Relaxed structures from a DFT study of a free-standing (-101) film of 8 cation layers cut from monoclinic (P21/c) Hf0.5Zr0.5O2; Hf and Zr in alternate planes, in-plane lattice relaxed, with areas as cut, bare

They can include metastable forms, forms that only their symmetry keeps from distorting, and reference structures, such as a clean host or a free molecule. Many lattices were held, and may come from another functional. Learned potentials proposed many of the starting structures, and made any amorphous part.

A film (8 Hf, 32 O and 8 Zr atoms), relaxed in r2SCAN+rVV10 with the lattice free:
48
Lattice="5.3041 0.0002 0 0.0002 6.6425 0 0 0 29.2" pbc="T T F"
O 5.241 2.826 7.021
O 1.282 5.827 7.687
Zr 0.184 1.066 7.967
O 4.086 6.124 7.958
Hf 5.277 4.418 8.182
O 2.081 1.343 8.721
Zr 2.543 5.958 9.412
O 4.778 1.883 9.575
O 1.452 4.007 9.571
O 3.962 4.344 9.81
Hf 2.869 2.503 10.164
O 0.655 6.154 10.54
O 3.198 0.485 10.958
Hf 0.233 4.265 11.461
O 1.297 2.352 11.57
Zr 5.073 0.834 11.849
O 4.038 2.812 11.928
O 1.893 4.534 12.611
O 4.564 5.511 12.695
Zr 2.44 2.539 13.419
O 1.361 0.609 13.472
O 3.93 1.052 13.785
Hf 2.86 5.805 13.89
O 0.72 2.793 14.547
O 3.373 3.851 14.653
Hf 0.209 0.84 15.311
O 1.278 5.592 15.417
O 4.013 6.036 15.729
Zr 5.092 4.105 15.782
O 1.912 1.134 16.507
O 4.547 2.111 16.591
O 1.387 3.833 17.272
Zr 2.422 5.811 17.353
O 3.949 4.293 17.631
Hf 2.885 2.38 17.74
O 0.546 6.16 18.241
O 3.308 0.49 18.662
Hf 0.218 4.14 19.037
O 1.312 2.301 19.391
O 4.105 2.637 19.631
O 2.126 4.764 19.626
Zr 5.197 0.687 19.789
O 4.735 5.301 20.48
Hf 2.627 2.226 21.02
O 1.435 0.521 21.244
Zr 2.838 5.578 21.233
O 3.935 0.817 21.514
O 2.592 3.818 22.179
